Relaxed structures: Zn0.4375Mg0.5625S0.625Te0.375/Hg0.5625Zn0.4375S on MgS(001)

Each layer is strained to the substrate's lattice, and an alloy is one quasirandom cell.

Bulk Zn0.4375Mg0.5625S0.625Te0.375, strained in its (001) plane (9 Mg, 10 S, 6 Te and 7 Zn atoms), relaxed in r2SCAN+rVV10:
32
Lattice="7.9861 0 0 0 7.9861 0 0 0 11.9604" pbc="T T T"
Mg 3.99 3.995 0.305
Zn 0.056 4.021 0.499
Zn 3.825 7.952 0.602
Zn 0.18 7.955 0.65
Te 6.001 4.027 2.111
S 2.033 7.921 2.082
Te 5.961 7.975 2.08
Te 2.034 4.015 2.162
Zn 2.119 6.148 3.623
Mg 2.158 1.762 3.673
Zn 5.83 6.013 3.776
Mg 5.823 1.999 3.905
Te 0.028 6.093 5.202
S 3.927 6.058 5.151
S 3.909 1.935 5.358
Te 0.078 1.965 5.404
Mg 3.753 4.048 6.593
Mg 3.992 7.93 6.804
Mg 0.165 4.104 7.015
Zn 0.016 7.953 7.035
S 1.987 7.9 8.3
S 6.011 7.974 8.266
Te 5.846 4.001 8.367
S 2.082 4.065 8.434
Mg 1.996 1.94 9.707
Zn 1.983 6.036 9.731
Mg 6.037 1.779 9.909
Mg 5.996 6.205 9.912
S 3.874 6.131 11.108
S 3.943 1.834 11.154
S 0.116 6.043 11.188
S 0.086 1.942 11.261

A superlattice of the two layers (13 Hg, 12 Mg, 37 S, 11 Te and 23 Zn atoms), relaxed in r2SCAN:
96
Lattice="7.9861 0 0 0 7.9861 0 0 0 34.999" pbc="T T T"
Mg 3.987 4.02 0.427
Zn 7.961 4.027 0.626
Zn 3.895 7.935 0.642
Zn 0.092 7.936 0.683
S 2.023 7.905 2.057
Te 1.995 3.995 2.221
Te 5.954 7.977 2.2
Te 5.956 4.04 2.254
Zn 2.092 6.155 3.641
Mg 2.177 1.712 3.686
Zn 5.792 6.024 3.888
Mg 5.852 2.005 4.006
Te 0.023 6.093 5.249
S 3.877 6.065 5.213
S 3.906 1.931 5.397
Te 0.127 1.974 5.443
Mg 3.73 4.042 6.623
Mg 3.997 7.937 6.84
Mg 0.162 4.107 7.054
Zn 0.022 7.958 7.055
S 1.996 7.915 8.307
S 6.022 7.971 8.282
Te 5.839 4.003 8.38
S 2.078 4.077 8.462
Mg 1.979 1.944 9.695
Zn 2.013 6.066 9.731
Mg 6.029 1.78 9.909
Mg 6.041 6.201 9.922
S 3.93 1.829 11.122
S 3.905 6.153 11.089
S 0.153 6.059 11.191
S 0.087 1.928 11.25
Mg 3.974 4 12.181
Zn 0.087 4.019 12.422
Zn 3.831 7.964 12.55
Zn 0.202 7.961 12.634
Te 5.955 0.009 14.031
Te 5.997 4.027 13.956
Te 2.066 3.97 14.074
S 2.073 7.91 14.071
Zn 5.803 5.977 15.641
Zn 2.183 6.074 15.556
Mg 2.241 1.774 15.652
Mg 5.843 2.064 15.804
Te 0.01 6.043 16.998
S 3.982 5.901 17.101
Te 0.086 1.925 17.252
S 3.986 2.102 17.326
Zn 3.982 4.059 18.641
Hg 4.017 7.904 18.7
Hg 7.973 4.08 18.927
Hg 7.896 7.859 19.077
S 5.787 4.014 20.21
S 2.193 4.151 20.157
S 2.074 7.852 20.39
S 5.853 7.981 20.513
Hg 2.023 2.077 21.636
Zn 5.914 2.094 21.601
Zn 5.913 5.901 21.617
Zn 2.043 5.92 21.652
S 7.963 5.835 22.817
S 3.99 5.845 22.943
S 7.822 2.131 22.958
S 4.13 2.128 23.072
Zn 7.946 4.028 24.319
Hg 7.909 7.919 24.299
Zn 4.019 4.027 24.385
Hg 4.013 7.933 24.354
S 1.982 4.026 25.531
S 5.991 4.156 25.666
S 1.964 0.031 25.83
S 5.974 7.865 25.977
Hg 5.991 2.124 27.174
Hg 2.068 2.153 27.243
Zn 5.969 5.91 27.22
Hg 2.061 5.936 27.281
S 7.854 5.863 28.556
S 0.012 2.031 28.722
S 4.163 5.805 28.71
S 4.035 2.165 28.861
Hg 7.898 7.88 30.05
Hg 4.059 7.942 30.106
Zn 4.066 4.029 30.259
Hg 7.894 3.993 30.316
S 2.122 4.16 31.558
S 1.964 7.848 31.553
S 5.855 3.99 31.8
S 6.021 7.985 31.758
Hg 1.955 2.001 32.896
Zn 5.999 1.949 33.045
Zn 1.975 6.02 32.952
Zn 6 6.03 33.022
S 3.958 6.096 34.207
S 4.068 1.878 34.333
S 0.021 5.991 34.292
S 7.893 1.983 34.424
